Relaxed structures: amorphous La60Nb40 oxide

A learned potential made each cell by melting and quenching, and DFT then relaxed it at 0 K.

A cell of the glass, with its volume free (La20Nb14O65), relaxed in r2SCAN+rVV10:
99
Lattice="11.5918 0 0 0 11.5918 0 0 0 11.5918" pbc="T T T"
Nb 3.779 5.629 0.046
Nb 10.045 5.076 0.067
O 1.699 5.188 0.082
O 7.388 8.694 0.417
O 1.754 2.297 0.465
O 10.758 9.226 0.609
O 3.235 7.29 0.696
O 4.525 10.937 0.727
Nb 6.007 0.379 1.139
La 6.855 4.281 1.101
La 11.119 2.026 1.216
O 5.52 2.182 1.158
O 9.306 3.691 1.308
O 10.997 6.022 1.308
O 1.589 10.849 1.455
O 4.036 4.78 1.721
O 7.591 11.272 1.85
O 10.448 11.501 2.008
O 1.144 8.284 2.118
La 3.491 9.19 2.122
Nb 0.109 9.964 2.128
Nb 7.246 8.171 2.182
O 6.825 6.349 2.388
La 1.546 5.908 2.741
La 3.907 2.613 2.949
O 5.741 8.868 2.939
O 5.275 0.406 3.09
O 8.73 8.813 3.098
O 2.325 0.877 3.497
O 0.234 2.687 3.57
O 5.746 3.719 3.713
O 3.182 7.262 3.674
La 8.899 11.572 3.859
O 11.527 9.796 4.02
O 8.6 2.301 4.192
La 5.18 5.979 4.208
O 11.421 6.137 4.187
O 2.765 4.44 4.415
La 10.081 4.076 4.529
O 3.837 10.036 4.544
Nb 1.034 1.309 4.689
O 8.306 5.996 4.852
La 9.946 7.785 4.859
Nb 5.126 11.366 4.862
O 10.862 0.627 5.142
O 6.998 0.107 5.254
O 4.467 1.408 5.429
La 6.766 2.688 5.552
La 2.352 8.461 5.556
O 9.442 10.06 5.74
O 4.68 7.537 6.047
O 1.483 11.21 5.997
O 1.749 2.307 6.066
Nb 2.005 4.439 6.161
O 0.115 4.32 6.331
O 6.131 5.034 6.264
Nb 11.302 10.546 6.275
O 0.107 8.691 6.51
O 2.041 6.259 6.592
O 8.742 3.922 6.657
Nb 7.984 5.605 6.735
O 5.398 10.599 6.865
O 9.468 6.785 7.101
O 7.167 8.397 7.177
O 3.369 3.836 7.325
Nb 5.35 8.741 7.265
La 3.424 1.49 7.638
La 8.134 10.615 7.559
O 3.25 9.152 7.69
O 5.675 2.462 7.85
O 10.67 11.312 7.853
La 11.553 6.316 7.968
O 7.262 5.729 8.53
O 8.058 1.191 8.629
La 5.126 4.812 8.65
O 1.015 4.359 8.902
La 10.685 1.867 8.952
O 5.231 8.248 9.112
O 1.24 7.895 9.156
O 1.62 1.774 9.409
Nb 3.084 8.282 9.358
Nb 6.4 1.684 9.486
O 8.542 9.558 9.515
O 4.584 0.883 9.648
O 3.425 6.436 9.673
La 7.566 7.503 9.945
O 10.603 6.28 10.193
O 6.593 3.272 10.323
O 3.562 3.89 10.398
Nb 1.676 3.614 10.452
O 2.731 9.483 10.72
O 10.47 0.832 10.825
O 11.097 3.547 10.877
O 6.909 0.436 11.014
La 2.681 0.307 11.091
O 5.574 5.745 11.123
La 0.615 7.591 11.415
O 8.304 5.733 11.479
La 9 10.692 11.471

A cell of the glass, with its volume free (La21Nb13O64), relaxed in r2SCAN+rVV10:
98
Lattice="11.6086 0 0 0 11.6086 0 0 0 11.6086" pbc="T T T"
O 11.203 4.666 0.009
Nb 3.866 4.191 0.052
O 10.686 8.121 0.109
O 7.547 10.099 0.111
La 1.648 10.287 0.169
La 9.188 0.305 0.262
O 2.058 7.726 0.271
O 8.485 2.867 0.884
La 7.25 5.054 1.027
La 5.254 10.946 1.003
O 5.15 3.353 1.089
O 2.819 5.179 1.344
La 0.396 6.447 1.282
La 0.684 2.597 1.403
La 4.104 7.499 1.391
O 3.344 9.754 1.725
O 0.577 0.27 1.803
La 8.673 8.45 1.79
O 9.99 10.392 1.832
O 7.342 0.608 2.028
O 8.96 6.148 1.981
O 6.181 8.859 2.45
Nb 8.08 2.244 2.663
O 0.116 4.526 2.896
O 9.886 1.926 3.03
O 5.469 6.189 3.016
O 7.213 3.897 3.107
O 11.007 7.499 3.233
O 4.846 0.003 3.269
Nb 11.087 11.128 3.321
O 2.197 2.832 3.416
La 4.518 3.88 3.401
O 2.413 7.696 3.639
O 0.638 9.74 3.815
La 3.18 10.253 3.967
La 9.571 5.656 4.143
Nb 6.162 7.599 4.137
O 8.022 7.877 4.191
La 6.812 11.052 4.295
Nb 1.275 4.181 4.392
O 9.459 11.023 4.354
Nb 0.811 7.792 4.518
O 0.172 0.766 4.59
O 7.527 1.667 4.56
O 2.963 4.884 4.906
O 5.143 9.118 4.879
O 0.514 5.95 5.069
O 5.322 3.259 5.397
La 9.72 1.48 5.6
O 8.754 3.877 5.579
O 0.323 3.372 5.786
O 6.017 6.865 5.832
Nb 7.068 3.26 6.144
O 2.217 10.722 6.126
O 9.789 6.649 6.196
O 0.934 8.381 6.305
La 1.481 1.32 6.554
O 6.071 11.191 6.577
O 7.694 1.862 7.19
La 3.899 4.629 7.167
La 9.025 8.427 7.161
O 8.766 10.984 7.233
La 5.271 8.679 7.305
La 11.38 5.407 7.447
O 3.007 2.549 7.517
O 6.452 4.364 7.495
O 10.912 1.121 7.685
Nb 1.533 9.832 7.687
O 11.061 9.814 7.889
O 3.132 8.954 8.122
Nb 6.88 0.235 8.154
O 1.908 5.629 8.158
O 4.606 6.63 8.351
O 7.149 7.75 8.609
Nb 10.054 11.399 8.642
O 1.725 11.505 8.554
O 10.499 3.801 8.919
O 10.543 7.185 8.868
O 5.662 1.248 9.05
O 6.412 10.187 8.982
La 6.463 5.657 9.397
O 8.519 0.554 9.537
O 9.021 9.358 9.504
La 3.423 1.574 9.604
La 2.767 7.111 9.606
O 1.076 8.928 9.64
O 4.225 4.001 9.776
Nb 10.762 8.678 9.953
Nb 6.99 8.841 10.399
O 10.9 10.842 10.361
O 8.262 4.542 10.507
Nb 9.963 3.681 10.639
O 5.204 8.767 10.979
O 10.7 2.022 11.23
O 3.438 11.526 11.248
O 7.542 7.306 11.35
O 2.488 2.82 11.499
O 4.994 5.863 11.451

A cell of the glass, with its volume free (La20Nb14O65), relaxed in r2SCAN+rVV10:
99
Lattice="11.4492 0 0 0 11.4492 0 0 0 11.4492" pbc="T T T"
O 8.906 11.307 0.006
O 6.741 5.496 0.178
O 3.612 5.87 0.3
O 2.47 10.409 0.293
O 10.541 2.877 0.376
O 8.287 8.447 0.369
La 8.563 4.011 0.542
O 5.261 10.253 0.545
La 4.037 3.591 0.928
O 1.898 3.12 0.976
Nb 7.075 7.156 1.01
La 10.513 7.636 1.008
La 3.856 8.074 1.305
O 4.241 1.186 1.367
O 0.13 5.476 1.63
O 1.443 8.378 1.714
Nb 8.781 0.226 1.811
O 7.463 1.596 1.805
O 8.643 6.228 1.781
O 10.799 10.073 1.849
Nb 1.132 10.163 2.32
O 1.855 0.514 2.525
O 6.019 7.579 2.53
O 10.167 0.996 2.692
La 0.324 2.758 2.672
O 5.482 3.72 2.908
O 8.06 10.318 2.876
O 8.295 3.694 3.033
Nb 3.82 0.503 3.055
O 3.874 10.115 3.112
O 3.348 6.941 3.154
Nb 6.833 2.599 3.432
O 2.413 3.862 3.544
La 1.17 6.262 3.549
O 10.59 7.524 3.503
O 5.719 0.79 3.789
La 9.02 5.801 4.034
La 6.198 9.603 4.21
O 0.903 9.964 4.157
La 9.832 9.528 4.34
La 4.669 5.764 4.417
O 10.97 4.573 4.51
O 3.292 1.338 4.705
O 8.109 7.979 4.748
O 0.927 2.071 5.166
O 6.839 2.778 5.316
Nb 2.537 3.292 5.326
O 9.183 1.422 5.438
O 6.891 5.524 5.354
O 2.521 5.504 5.466
O 4.356 3.597 5.768
O 7.837 10.408 5.871
O 5.03 7.823 5.951
O 4.867 10.429 6.114
La 1.404 11.319 6.228
La 5.211 1.253 6.302
La 10.73 3.261 6.517
O 10.505 10.361 6.525
Nb 8.785 0.353 6.838
Nb 6.827 4.243 6.794
La 7.39 7.596 6.886
O 1.702 3.671 7.096
O 8.574 4.146 7.119
Nb 4.407 9.004 7.331
O 2.575 9.6 7.268
O 2.985 1.39 7.382
La 1.955 5.994 7.609
O 7.269 1.071 7.761
O 10.219 1.363 7.825
O 0.302 8.064 7.771
O 11.04 5.368 7.924
O 6.41 5.709 7.948
O 5.744 3.057 7.983
O 9.221 7.799 8.304
O 6.088 8.964 8.266
Nb 10.52 9.532 8.339
O 3.625 7.495 8.518
O 8.953 10.528 8.743
Nb 2.584 2.594 8.819
O 0.433 10.738 8.89
Nb 10.609 6.705 9.141
O 3.073 4.374 9.28
O 0.867 2.54 9.448
Nb 6.621 2.15 9.525
O 3.982 10.272 9.483
La 1.914 8.988 9.623
La 5.045 5.873 9.895
O 1.003 6.652 9.88
O 8.366 2.498 10.035
La 10.436 1.151 10.098
O 5.993 0.562 10.235
O 3.468 1.639 10.197
O 10.828 8.634 10.154
La 7.066 9.836 10.299
O 5.769 3.369 10.629
O 9.914 5.781 10.616
La 0.816 4.543 11.097
O 5.784 7.823 11.122
Nb 4.05 11.289 11.06

A cell of the glass, with its volume free (La21Nb13O64), relaxed in r2SCAN+rVV10:
98
Lattice="11.3981 0 0 0 11.3981 0 0 0 11.3981" pbc="T T T"
O 5.707 8.235 0.085
La 1.884 10.281 0.551
La 9.341 10.988 0.582
O 8.81 1.978 0.698
O 3.349 5.354 0.805
La 5.613 5.658 0.844
Nb 5.665 9.907 0.848
La 10.903 3.211 0.873
O 9.316 5.173 1.182
O 0.327 0.891 1.283
O 6.282 3.356 1.485
O 0.817 6.034 1.602
O 4.041 10.338 1.691
O 9.487 7.811 2.207
O 6.695 9.732 2.342
O 7.048 6.434 2.643
O 0.337 10.067 2.652
O 9.331 0.115 2.798
O 5.819 1.119 2.771
Nb 8.861 5.987 2.808
La 8.135 2.19 2.993
Nb 5.092 2.864 3.036
O 4.819 4.87 3.002
Nb 11.36 0.518 3.177
O 10.728 2.465 3.222
O 3.262 2.7 3.329
La 2.526 5.037 3.292
La 0.353 7.797 3.35
O 2.729 7.413 3.436
O 8.422 4.403 3.82
La 8.646 9.535 3.948
La 4.766 10.682 4.108
O 1.477 0.584 4.24
O 10.323 6.053 4.166
O 6.121 3.209 4.555
La 6.12 5.638 4.885
O 5.13 8.123 5.005
O 10.442 8.733 5.135
O 10.405 11.301 5.051
O 1.364 4.168 5.245
O 7.778 7.513 5.175
O 2.893 9.637 5.169
O 8.621 1.909 5.3
La 10.403 3.895 5.272
Nb 3.209 7.72 5.291
O 6.805 10.215 5.321
O 3.654 5.771 5.395
O 4.644 1.079 5.556
O 1.248 7.389 5.632
La 2.488 2.085 5.729
La 0.82 9.946 6.201
Nb 6.551 8.609 6.37
Nb 9.762 0.943 6.525
O 0.209 1.776 6.502
La 6.442 1.987 6.628
La 9.684 7.196 6.698
O 8.167 5.005 6.9
La 1.86 5.587 7.237
O 6.091 6.798 7.241
O 3.151 7.637 7.328
O 5.516 4.101 7.421
O 10.876 5.132 7.411
O 8.14 8.854 7.398
O 8.141 0.505 7.498
O 2.602 0.296 7.576
O 9.662 2.689 7.575
O 5.542 9.411 7.837
O 10.742 11.065 7.754
O 2.415 3.312 8.227
O 11.244 8.542 8.165
Nb 6.697 5.232 8.26
Nb 9.555 4.296 8.62
O 5.464 0.957 8.779
La 0.535 1.601 8.921
La 7.351 10.388 8.966
Nb 3.743 0.242 9.061
O 7.662 3.662 9.2
O 8.85 6.029 9.186
La 4.346 7.802 9.257
Nb 10.974 9.886 9.448
O 2.929 5.629 9.572
O 1.318 10.703 9.685
O 5.958 6.03 9.824
O 10.541 3.474 9.95
Nb 3.073 3.728 9.99
O 10.258 0.309 10.079
O 2.937 1.51 10.142
O 9.101 9.263 10.071
O 4.097 10.19 10.22
O 0.308 6.208 10.278
O 4.823 3.534 10.543
La 6.773 2.251 10.855
O 1.615 3.646 11.138
La 9.817 7.152 11.083
O 2.501 7.96 11.248
O 11.271 9.2 11.289
O 6.828 11.147 11.264
Nb 1.83 6.25 11.388

A cell of the glass, with its volume free (La20Nb14O65), relaxed in r2SCAN+rVV10:
99
Lattice="11.3727 0 0 0 11.3727 0 0 0 11.3727" pbc="T T T"
O 2.815 5.354 0.066
Nb 8.621 10.314 0.067
Nb 2.528 0.812 0.214
O 7.972 8.299 0.433
O 4.444 0.007 0.636
O 8.086 5.786 0.846
O 6.406 2.215 0.915
O 3.468 2.375 0.944
O 7.006 10.799 1.218
O 10.845 2.942 1.342
O 1.464 0.014 1.504
La 8.443 3.336 1.644
La 0.191 9.195 1.573
O 5.619 6.733 1.706
O 2.267 7.699 1.733
La 1.742 3.924 1.763
La 5.154 9.307 1.892
O 9.356 10.167 1.952
Nb 8.278 7.198 2.165
O 4.151 4.325 2.486
O 10.076 7.296 2.525
La 4.9 1.863 2.906
O 7.343 8.747 2.927
O 8.66 1.363 3.133
Nb 5.572 5.431 3.053
Nb 8.023 10.958 3.2
O 6.582 3.772 3.341
O 3.528 11.104 3.253
O 2.207 2.123 3.419
O 7.541 6.209 3.645
O 1.078 9.691 3.625
Nb 1.768 0.242 3.697
O 1.715 5.322 3.707
O 6.218 11.243 3.655
O 9.52 3.905 3.756
O 11.121 0.584 4.104
La 2.798 7.55 4.074
O 4.777 8.834 4.12
Nb 10.234 2.252 4.505
O 4.838 6.168 4.539
La 11.008 5.604 4.707
O 8.604 10.191 4.772
O 4.621 1.833 5.226
O 0.292 3.209 5.18
La 6.924 8.127 5.168
La 2.838 3.702 5.327
O 2.018 0.014 5.539
O 9.544 7.415 5.479
O 0.947 7.712 5.481
La 10.794 9.725 5.534
La 4.505 10.847 5.505
La 7.439 4.066 5.719
O 9.136 2.078 5.936
O 5.028 4.33 6.45
O 3.466 7.69 6.617
O 9.628 4.998 6.664
O 1.718 5.454 6.818
O 7.269 6.297 6.794
O 5.721 9.22 7.085
Nb 9.191 6.704 7.22
Nb 1.726 7.392 7.252
O 8.459 8.748 7.3
O 2.498 2.7 7.397
O 10.729 10.968 7.536
O 7.303 0.081 7.604
O 3.843 0.043 7.68
La 4.964 2.286 7.707
O 7.213 3.016 7.695
O 11.046 7.261 7.779
La 1.482 0.682 7.852
La 5.052 6.045 7.902
O 1.572 9.238 7.925
La 8.914 1.711 8.34
Nb 7.14 9.767 8.25
La 1.809 4.385 8.907
O 11.187 2.408 8.95
La 3.857 9.511 8.953
O 4.108 4.251 9.097
O 2.578 6.876 9.093
La 10.849 9.185 9.142
O 8.935 6.691 9.268
O 6.349 7.927 9.345
O 8.541 9.524 9.7
O 5.963 10.529 9.804
O 5.11 1.855 10.042
O 6.412 5.418 10.05
O 2.362 11.145 10.038
Nb 7.497 6.869 10.391
O 8.041 0.601 10.634
O 9.033 3.099 10.615
O 0.168 4.768 10.663
Nb 10.876 3.083 10.77
O 1.416 2.219 10.95
O 0.863 8.124 10.882
Nb 6.051 0.671 11.089
O 3.942 8.379 11.106
O 10.476 10.467 11.114
La 4.915 4.018 11.2
Nb 2.495 7.236 11.254

A cell of the glass, with its volume free (La20Nb14O65), relaxed in r2SCAN+rVV10:
99
Lattice="11.5037 0 0 0 11.5037 0 0 0 11.5037" pbc="T T T"
O 5.734 3.931 0.099
O 8.747 6.046 0.339
La 4.225 0.346 0.448
La 8.066 3.644 0.366
O 9.46 1.089 0.695
La 8.89 8.616 0.776
Nb 1.233 9.428 0.759
O 4.939 6.34 0.903
Nb 4.135 4.204 0.977
O 10.998 10.016 0.955
Nb 0.463 3.365 1.212
Nb 7.495 0.418 1.329
O 1.432 7.649 1.27
O 10.235 4.002 1.415
O 2.425 10.589 1.493
O 3.694 2.449 1.551
O 1.817 4.544 1.762
O 0.846 1.747 1.991
O 5.908 11.115 1.959
O 7.463 2.084 2.17
O 6.998 7.894 2.196
O 8.506 10.648 2.389
Nb 5.901 6.413 2.523
O 7.186 5.033 2.674
La 10.704 0.175 2.764
O 4.272 4.824 2.814
O 9.731 8.012 2.885
La 9.596 5.659 3.126
La 2.442 6.557 3.253
O 0.356 9.772 3.715
La 2.598 2.615 3.792
O 0.07 3.886 3.852
O 4.936 7.316 3.885
La 6.763 9.658 3.854
O 0.101 6.744 4.13
La 7.016 2.726 4.33
O 9.435 1.487 4.384
Nb 10.784 8.476 4.395
O 8.957 4.016 4.642
O 0.633 1.552 4.718
O 4.648 10.259 4.936
O 6.73 0.373 5.027
O 4.731 2.262 4.97
O 9.093 9.592 5.005
Nb 10.539 2.952 5.086
O 8.652 6.746 5.231
O 2.786 4.406 5.327
O 2.438 7.28 5.348
O 6.124 4.7 5.557
Nb 4.873 0.417 5.768
O 2.849 0.663 5.775
La 4.235 8.253 6.245
Nb 4.438 4.436 6.298
O 10.745 8.048 6.345
O 6.782 8.765 6.26
Nb 1.042 0.7 6.443
La 8.788 0.266 6.514
Nb 8.58 8.213 6.473
O 10.598 4.262 6.592
La 0.87 6.043 6.596
O 0.118 10.66 6.566
O 10.707 1.698 6.715
La 8.217 4.869 6.847
O 7.758 2.529 6.863
O 4.298 5.94 7.327
O 5.38 0.199 7.499
O 4.587 3.249 7.732
O 2.709 9.5 7.785
O 8.967 9.628 7.808
O 8.516 6.976 7.957
O 1.373 1.485 8.104
O 1.345 4.569 8.467
O 0.93 7.314 8.493
La 11.309 9.289 8.508
O 4.983 8.265 8.568
La 10.947 3.038 8.705
O 7.866 0.31 8.788
La 6.4 2.137 8.933
La 6.786 9.684 9.126
La 2.8 2.895 9.291
O 7.397 4.985 9.431
Nb 3.368 9.027 9.437
O 10.636 0.169 9.48
O 10.221 5.172 9.529
O 8.927 2.476 9.906
La 5.322 6.241 9.945
Nb 8.842 6.392 9.957
O 4.377 1.602 10.108
O 3.19 7.334 10.227
Nb 9.098 0.59 10.322
La 1.117 6.082 10.296
O 7.226 7.703 10.32
O 10.087 7.869 10.256
O 4.579 10.152 10.348
O 1.589 9.553 10.4
O 0.728 3.201 10.888
O 3.236 4.706 10.873
O 8.108 10.53 11.14
O 6.883 1.259 11.214
